Relaxed structures from a DFT study of the etch step (*O)3SiF + HF(g) → (*O)2SiF2 + *OH (HF breaking the Si-O back bond) on amorphous SiO2 with 1.4 free OH per nm²

They can include metastable forms, forms that only their symmetry keeps from distorting, and reference structures, such as a clean host or a free molecule. Many lattices were held, and may come from another functional. Learned potentials proposed many of the starting structures, and made any amorphous part.

A slab (2 F, 8 H, 57 O and 29 Si atoms), relaxed in r2SCAN+rVV10 with the first 34 atoms held:
96
Lattice="12.0481 0 0 -0.1842 12.0409 0 0 0 25" pbc="T T F"
H 6.495 8.504 6
H 1.397 2.37 6.221
H 5.891 4.253 6.189
H 11.44 11.547 6.235
O 0.269 11.591 6.618
O 0.771 2.226 6.933
O 8.161 3.645 7.092
H 10.633 4.226 7.212
Si 6.606 3.958 7.436
Si 6.571 8.685 7.449
Si 0.771 0.764 7.654
O 7.192 10.182 7.744
H 2.94 4.14 7.884
Si 9.444 3.98 8.027
O 5.941 2.668 8.148
O 7.549 7.546 8.092
O 5.076 8.57 8.086
O 2.237 0.405 8.21
O 6.488 5.182 8.481
O 9.145 0.083 8.704
O 11.695 0.874 8.784
O 9.067 5.368 8.81
O 3.884 10.753 8.875
O 9.703 2.679 8.951
Si 7.654 6.183 8.968
Si 7.948 10.878 9.001
Si 3.326 0.06 9.347
Si 10.2 1.178 9.301
Si 4.285 9.267 9.312
O 8.806 9.659 9.647
O 2.968 8.441 9.835
O 6.863 11.426 10.101
O 5.329 9.28 10.562
O 2.308 11.819 10.685
Si 2.978 4.295 9.355
O 3.067 5.887 9.525
Si 5.338 2.506 9.632
O 4.486 1.141 9.652
O 4.336 3.7 10.007
O 1.745 3.636 10.202
O 6.596 2.639 10.641
O 7.394 6.402 10.554
Si 2.859 7.042 10.608
O 10.46 1.078 10.872
O 1.404 6.801 11.28
Si 9.115 9.526 11.276
O 9.172 3.25 11.543
Si 7.738 2.517 11.749
O 4.095 7.123 11.669
O 10.536 10.162 11.711
Si 7.073 11.622 11.681
Si 1.378 3.326 11.767
O 9.016 7.996 11.786
O 8.12 0.938 11.866
Si 10.463 2.304 11.92
O 11.815 3.161 11.88
Si 7.733 7.017 12.012
Si 5.045 8.423 11.957
O 7.965 10.344 12.089
Si 2.032 0.298 12.162
O 2.1 1.937 12.229
O 6.452 7.876 12.52
O 0.311 11.922 12.488
O 5.795 11.927 12.642
O 1.796 4.631 12.672
Si 1.211 6.168 12.77
O 4.312 9.398 13.007
Si 11.35 10.753 12.994
O 8.054 5.895 13.144
O 7.212 2.976 13.183
O 10.206 1.61 13.342
O 2.824 11.644 13.259
O 11.749 6.112 13.359
O 0.24 9.558 13.546
O 1.954 7.309 13.687
Si 3.604 10.437 14.027
O 10.254 11.322 14.117
Si 9.334 0.506 14.201
Si 6.252 0.078 14.277
O 7.694 11.734 14.319
Si 1.205 8.577 14.42
Si 7.513 2.654 14.742
Si 8.3 5.677 14.742
O 2.472 9.562 14.873
O 4.851 11.179 14.865
O 6.256 1.579 14.99
Si 11.434 6.337 14.97
O 9.812 6.135 15.11
O 8.825 1.754 15.251
O 7.858 4.167 15.272
O 0.088 7.794 15.362
F 7.337 6.648 15.524
H 10.041 2.559 15.914
O 0.127 5.253 15.893
H 11.73 4.405 16.054
F 10.823 2.921 16.331

A slab (2 F, 8 H, 57 O and 29 Si atoms), relaxed in r2SCAN+rVV10 with the first 34 atoms held:
96
Lattice="12.0481 0 0 -0.1842 12.0409 0 0 0 25" pbc="T T F"
H 6.495 8.504 6
H 1.397 2.37 6.221
H 5.891 4.253 6.189
H 11.44 11.547 6.235
O 0.269 11.591 6.618
O 0.771 2.226 6.933
O 8.161 3.645 7.092
H 10.633 4.226 7.212
Si 6.606 3.958 7.436
Si 6.571 8.685 7.449
Si 0.771 0.764 7.654
O 7.192 10.182 7.744
H 2.94 4.14 7.884
Si 9.444 3.98 8.027
O 5.941 2.668 8.148
O 7.549 7.546 8.092
O 5.076 8.57 8.086
O 2.237 0.405 8.21
O 6.488 5.182 8.481
O 9.145 0.083 8.704
O 11.695 0.874 8.784
O 9.067 5.368 8.81
O 3.884 10.753 8.875
O 9.703 2.679 8.951
Si 7.654 6.183 8.968
Si 7.948 10.878 9.001
Si 3.326 0.06 9.347
Si 10.2 1.178 9.301
Si 4.285 9.267 9.312
O 8.806 9.659 9.647
O 2.968 8.441 9.835
O 6.863 11.426 10.101
O 5.329 9.28 10.562
O 2.308 11.819 10.685
Si 2.976 4.301 9.355
O 3.038 5.893 9.544
Si 5.338 2.513 9.636
O 4.48 1.148 9.654
O 4.335 3.711 10
O 1.75 3.642 10.21
O 7.405 6.401 10.557
Si 2.854 7.052 10.625
O 6.579 2.666 10.659
O 10.459 1.051 10.862
O 1.404 6.818 11.33
Si 9.12 9.537 11.278
O 9.178 3.223 11.509
O 4.09 7.134 11.684
O 10.537 10.17 11.737
Si 7.072 11.626 11.682
O 8.098 0.949 11.848
Si 7.736 2.527 11.756
O 11.812 3.125 11.839
Si 1.367 3.309 11.76
O 9.03 8.002 11.78
Si 10.449 2.268 11.923
Si 7.752 7.019 12.013
Si 5.058 8.427 11.961
O 7.965 10.346 12.086
Si 2.041 0.293 12.168
O 2.107 1.935 12.235
O 6.462 7.869 12.517
O 0.328 11.912 12.515
O 1.738 4.62 12.699
O 5.805 11.919 12.659
Si 1.216 6.173 12.811
O 4.331 9.4 13.019
Si 11.354 10.752 13.023
O 8.108 5.912 13.148
O 7.262 3.008 13.199
O 10.228 1.483 13.293
O 2.848 11.65 13.257
H 10.845 4.752 13.414
O 11.738 6.124 13.438
O 0.264 9.541 13.531
O 1.947 7.293 13.751
F 10.334 4.069 13.853
Si 3.642 10.458 14.032
Si 9.362 0.479 14.249
O 10.291 11.278 14.193
Si 6.293 0.086 14.291
O 7.72 11.698 14.331
Si 1.235 8.611 14.44
Si 7.598 2.659 14.753
Si 8.312 5.693 14.755
O 2.501 9.583 14.882
O 4.875 11.194 14.88
O 6.311 1.589 14.986
Si 11.396 6.456 15.061
O 8.875 1.741 15.238
O 9.775 6.322 15.174
O 7.895 4.186 15.301
O 0.114 7.867 15.42
F 7.283 6.637 15.492
H 11.68 4.485 16.037
O 0.053 5.349 16.003

A slab (2 F, 8 H, 57 O and 29 Si atoms), relaxed in r2SCAN+rVV10 with the first 34 atoms held:
96
Lattice="12.0481 0 0 -0.1842 12.0409 0 0 0 25" pbc="T T F"
H 6.495 8.504 6
H 1.397 2.37 6.221
H 5.891 4.253 6.189
H 11.44 11.547 6.235
O 0.269 11.591 6.618
O 0.771 2.226 6.933
O 8.161 3.645 7.092
H 10.633 4.226 7.212
Si 6.606 3.958 7.436
Si 6.571 8.685 7.449
Si 0.771 0.764 7.654
O 7.192 10.182 7.744
H 2.94 4.14 7.884
Si 9.444 3.98 8.027
O 5.941 2.668 8.148
O 7.549 7.546 8.092
O 5.076 8.57 8.086
O 2.237 0.405 8.21
O 6.488 5.182 8.481
O 9.145 0.083 8.704
O 11.695 0.874 8.784
O 9.067 5.368 8.81
O 3.884 10.753 8.875
O 9.703 2.679 8.951
Si 7.654 6.183 8.968
Si 7.948 10.878 9.001
Si 3.326 0.06 9.347
Si 10.2 1.178 9.301
Si 4.285 9.267 9.312
O 8.806 9.659 9.647
O 2.968 8.441 9.835
O 6.863 11.426 10.101
O 5.329 9.28 10.562
O 2.308 11.819 10.685
Si 2.977 4.295 9.355
O 3.065 5.887 9.525
Si 5.338 2.507 9.632
O 4.486 1.141 9.652
O 4.335 3.7 10.007
O 1.744 3.636 10.202
O 6.595 2.642 10.643
O 7.395 6.401 10.554
Si 2.858 7.042 10.609
O 10.462 1.078 10.872
O 1.403 6.801 11.281
Si 9.115 9.527 11.276
O 9.172 3.25 11.542
Si 7.738 2.517 11.749
O 4.095 7.123 11.669
O 10.535 10.163 11.712
Si 7.072 11.622 11.681
Si 1.378 3.326 11.767
O 9.016 7.996 11.787
O 8.12 0.938 11.862
Si 10.463 2.303 11.92
O 11.816 3.16 11.884
Si 7.734 7.016 12.012
Si 5.045 8.423 11.957
O 7.964 10.345 12.089
Si 2.032 0.298 12.163
O 2.101 1.937 12.229
O 6.452 7.875 12.519
O 0.311 11.923 12.489
O 5.795 11.929 12.642
O 1.795 4.631 12.672
Si 1.21 6.168 12.771
O 4.313 9.397 13.008
Si 11.35 10.754 12.995
O 8.056 5.895 13.145
O 7.216 2.975 13.185
O 10.202 1.609 13.342
O 2.824 11.642 13.258
O 11.748 6.111 13.36
O 0.24 9.558 13.546
O 1.953 7.309 13.688
Si 3.604 10.436 14.027
O 10.255 11.322 14.119
Si 9.334 0.505 14.202
Si 6.252 0.079 14.277
O 7.694 11.733 14.318
Si 1.204 8.577 14.42
Si 7.515 2.653 14.744
Si 8.3 5.676 14.744
O 2.472 9.562 14.872
O 4.851 11.179 14.865
O 6.257 1.579 14.991
Si 11.434 6.338 14.971
O 9.811 6.134 15.112
O 8.826 1.752 15.254
O 7.86 4.166 15.274
O 0.088 7.795 15.362
F 7.334 6.646 15.523
H 10.057 2.553 15.892
O 0.131 5.258 15.896
H 11.745 4.402 16.043
F 10.858 2.901 16.284

A slab (2 F, 8 H, 57 O and 29 Si atoms), relaxed in r2SCAN+rVV10 with the first 34 atoms held:
96
Lattice="12.0481 0 0 -0.1842 12.0409 0 0 0 25" pbc="T T F"
H 6.495 8.504 6
H 1.397 2.37 6.221
H 5.891 4.253 6.189
H 11.44 11.547 6.235
O 0.269 11.591 6.618
O 0.771 2.226 6.933
O 8.161 3.645 7.092
H 10.633 4.226 7.212
Si 6.606 3.958 7.436
Si 6.571 8.685 7.449
Si 0.771 0.764 7.654
O 7.192 10.182 7.744
H 2.94 4.14 7.884
Si 9.444 3.98 8.027
O 5.941 2.668 8.148
O 7.549 7.546 8.092
O 5.076 8.57 8.086
O 2.237 0.405 8.21
O 6.488 5.182 8.481
O 9.145 0.083 8.704
O 11.695 0.874 8.784
O 9.067 5.368 8.81
O 3.884 10.753 8.875
O 9.703 2.679 8.951
Si 7.654 6.183 8.968
Si 7.948 10.878 9.001
Si 3.326 0.06 9.347
Si 10.2 1.178 9.301
Si 4.285 9.267 9.312
O 8.806 9.659 9.647
O 2.968 8.441 9.835
O 6.863 11.426 10.101
O 5.329 9.28 10.562
O 2.308 11.819 10.685
Si 2.926 4.266 9.358
O 2.945 5.866 9.488
O 4.485 1.15 9.653
Si 5.34 2.524 9.662
O 4.31 3.713 9.994
O 1.709 3.582 10.224
O 7.358 6.448 10.531
Si 2.858 7.021 10.585
O 6.516 2.67 10.79
O 10.328 1.033 10.883
Si 9.238 9.543 11.225
O 1.438 6.812 11.345
O 4.177 7.017 11.55
O 10.689 10.098 11.637
O 9.068 3.172 11.719
O 9.067 8.019 11.717
Si 7.08 11.539 11.68
Si 1.313 3.255 11.785
O 11.75 3.039 11.919
Si 7.746 7.114 11.941
Si 5.024 8.371 11.907
Si 10.369 2.2 12.008
Si 7.595 2.53 11.995
O 8.164 10.418 12.042
O 7.892 0.929 12.101
Si 2.07 0.252 12.194
O 2.088 1.895 12.262
O 6.468 7.948 12.504
O 5.781 11.447 12.626
O 0.367 11.848 12.555
O 1.716 4.575 12.686
Si 1.243 6.142 12.815
O 4.095 9.213 12.904
O 8.13 5.999 13.043
Si 11.408 10.652 12.998
O 2.894 11.587 13.267
O 10.173 1.399 13.377
O 7.141 2.999 13.478
O 11.794 6.166 13.454
O 0.294 9.425 13.508
O 2.03 7.229 13.758
Si 3.59 10.294 13.992
O 10.273 11.136 14.109
Si 9.275 0.279 14.22
Si 6.099 11.634 14.245
Si 1.289 8.536 14.441
O 7.716 11.331 14.36
Si 8.699 5.823 14.522
F 9.311 4.369 14.666
O 6.068 1.08 14.824
Si 7.228 2.224 14.942
O 2.48 9.531 14.925
O 4.903 10.721 14.873
Si 11.441 6.554 15.021
O 9.834 6.861 14.979
O 8.649 1.444 15.231
F 7.489 5.904 15.538
O 0.261 7.844 15.507
H 11.336 4.519 15.943
H 6.84 4.164 16.028
O 11.799 5.356 16.039
O 6.893 3.213 16.153

A slab (2 F, 8 H, 57 O and 29 Si atoms), relaxed in r2SCAN+rVV10 with the first 34 atoms held:
96
Lattice="12.0481 0 0 -0.1842 12.0409 0 0 0 25" pbc="T T F"
H 6.495 8.504 6
H 1.397 2.37 6.221
H 5.891 4.253 6.189
H 11.44 11.547 6.235
O 0.269 11.591 6.618
O 0.771 2.226 6.933
O 8.161 3.645 7.092
H 10.633 4.226 7.212
Si 6.606 3.958 7.436
Si 6.571 8.685 7.449
Si 0.771 0.764 7.654
O 7.192 10.182 7.744
H 2.94 4.14 7.884
Si 9.444 3.98 8.027
O 5.941 2.668 8.148
O 7.549 7.546 8.092
O 5.076 8.57 8.086
O 2.237 0.405 8.21
O 6.488 5.182 8.481
O 9.145 0.083 8.704
O 11.695 0.874 8.784
O 9.067 5.368 8.81
O 3.884 10.753 8.875
O 9.703 2.679 8.951
Si 7.654 6.183 8.968
Si 7.948 10.878 9.001
Si 3.326 0.06 9.347
Si 10.2 1.178 9.301
Si 4.285 9.267 9.312
O 8.806 9.659 9.647
O 2.968 8.441 9.835
O 6.863 11.426 10.101
O 5.329 9.28 10.562
O 2.308 11.819 10.685
Si 2.924 4.263 9.358
O 2.936 5.864 9.491
O 4.485 1.151 9.654
Si 5.34 2.525 9.662
O 4.309 3.714 9.993
O 1.708 3.577 10.223
O 7.361 6.451 10.532
Si 2.858 7.021 10.585
O 6.516 2.671 10.789
O 10.328 1.035 10.883
Si 9.239 9.544 11.225
O 1.44 6.817 11.352
O 4.178 7.014 11.547
O 10.691 10.1 11.636
O 9.066 3.17 11.724
O 9.07 8.02 11.718
Si 7.079 11.536 11.68
Si 1.313 3.251 11.785
O 11.751 3.038 11.919
Si 7.749 7.116 11.943
Si 5.026 8.369 11.905
Si 10.367 2.2 12.012
Si 7.592 2.528 11.997
O 8.167 10.418 12.042
O 7.886 0.927 12.101
Si 2.072 0.251 12.194
O 2.09 1.894 12.264
O 6.47 7.95 12.503
O 5.783 11.436 12.627
O 0.37 11.846 12.558
O 1.725 4.572 12.682
Si 1.248 6.136 12.817
O 4.089 9.206 12.901
O 8.131 6.006 13.048
Si 11.407 10.654 12.997
O 2.898 11.585 13.267
O 10.172 1.388 13.374
O 7.127 2.993 13.476
O 11.802 6.15 13.463
O 0.294 9.422 13.499
O 2.029 7.221 13.77
Si 3.594 10.291 13.988
O 10.275 11.131 14.114
Si 9.275 0.276 14.222
Si 6.103 11.623 14.246
Si 1.29 8.54 14.434
O 7.719 11.321 14.362
Si 8.712 5.79 14.518
F 9.296 4.331 14.624
O 6.063 1.067 14.824
Si 7.216 2.217 14.94
O 2.481 9.531 14.924
O 4.906 10.709 14.874
Si 11.453 6.547 15.02
O 9.847 6.826 14.988
O 8.639 1.441 15.225
F 7.512 5.87 15.55
O 0.26 7.856 15.509
O 11.783 5.297 15.99
O 6.835 3.194 16.147
H 6.954 4.145 16.081
H 0.234 5.464 16.792

A slab (2 F, 8 H, 57 O and 29 Si atoms), relaxed in r2SCAN+rVV10 with the first 34 atoms held:
96
Lattice="12.0481 0 0 -0.1842 12.0409 0 0 0 25" pbc="T T F"
H 6.495 8.504 6
H 1.397 2.37 6.221
H 5.891 4.253 6.189
H 11.44 11.547 6.236
O 0.269 11.59 6.618
O 0.771 2.226 6.933
O 8.161 3.645 7.092
H 10.634 4.226 7.212
Si 6.606 3.958 7.436
Si 6.571 8.685 7.449
Si 0.771 0.764 7.654
O 7.192 10.182 7.744
H 2.94 4.14 7.884
Si 9.444 3.98 8.027
O 5.941 2.668 8.148
O 7.549 7.546 8.092
O 5.076 8.57 8.086
O 2.237 0.405 8.21
O 6.488 5.182 8.481
O 9.145 0.083 8.704
O 11.695 0.874 8.784
O 9.067 5.368 8.81
O 3.884 10.753 8.875
O 9.703 2.679 8.951
Si 7.654 6.183 8.968
Si 7.948 10.878 9
Si 3.326 0.06 9.346
Si 10.2 1.178 9.301
Si 4.285 9.267 9.312
O 8.806 9.659 9.647
O 2.968 8.441 9.835
O 6.863 11.426 10.101
O 5.329 9.28 10.562
O 2.308 11.819 10.685
Si 2.924 4.265 9.358
O 2.943 5.866 9.488
O 4.486 1.15 9.654
Si 5.34 2.525 9.662
O 4.307 3.713 9.995
O 1.707 3.582 10.225
O 7.357 6.451 10.529
Si 2.858 7.021 10.586
O 6.514 2.674 10.792
O 10.328 1.033 10.883
Si 9.238 9.544 11.225
O 1.439 6.811 11.345
O 4.177 7.016 11.55
O 10.691 10.098 11.638
O 9.068 3.172 11.72
O 9.067 8.02 11.716
Si 7.08 11.539 11.68
Si 1.313 3.254 11.786
O 11.75 3.038 11.923
Si 7.747 7.115 11.939
Si 5.025 8.37 11.907
Si 10.367 2.199 12.009
Si 7.594 2.531 11.997
O 8.165 10.419 12.042
O 7.889 0.931 12.099
Si 2.071 0.251 12.194
O 2.089 1.895 12.263
O 6.469 7.947 12.504
O 5.782 11.446 12.627
O 0.367 11.848 12.556
O 1.717 4.574 12.687
Si 1.242 6.141 12.816
O 4.095 9.211 12.904
O 8.133 5.997 13.037
Si 11.409 10.652 12.999
O 2.895 11.585 13.267
O 10.17 1.396 13.378
O 7.141 2.999 13.481
O 11.793 6.163 13.454
O 0.297 9.425 13.507
O 2.029 7.225 13.761
Si 3.591 10.292 13.992
O 10.276 11.134 14.112
Si 9.277 0.275 14.223
Si 6.1 11.632 14.245
Si 1.289 8.534 14.441
O 7.718 11.329 14.36
Si 8.689 5.83 14.522
F 9.297 4.375 14.677
O 6.072 1.078 14.823
Si 7.233 2.222 14.943
O 2.481 9.528 14.926
O 4.903 10.721 14.874
Si 11.435 6.554 15.019
O 9.829 6.864 14.975
O 8.651 1.44 15.236
F 7.471 5.929 15.524
O 0.26 7.842 15.506
H 11.321 4.521 15.944
H 6.761 4.15 16.017
O 11.79 5.355 16.038
O 6.914 3.212 16.157
